Relaxed crystal structures

Rb3O (P63/mcm), relaxed in r2SCAN:
{"group": "P6_3/mcm", "cell": {"a": 8.416, "c": 7.272}, "sites": [["Rb", "6g", 0.2411, 0, 0.25], ["O", "2b", 0, 0, 0]]}

Ba3O (P63/mcm), relaxed in r2SCAN:
{"group": "P6_3/mcm", "cell": {"a": 7.744, "c": 6.729}, "sites": [["Ba", "6g", 0.2828, 0, 0.25], ["O", "2b", 0, 0, 0]]}
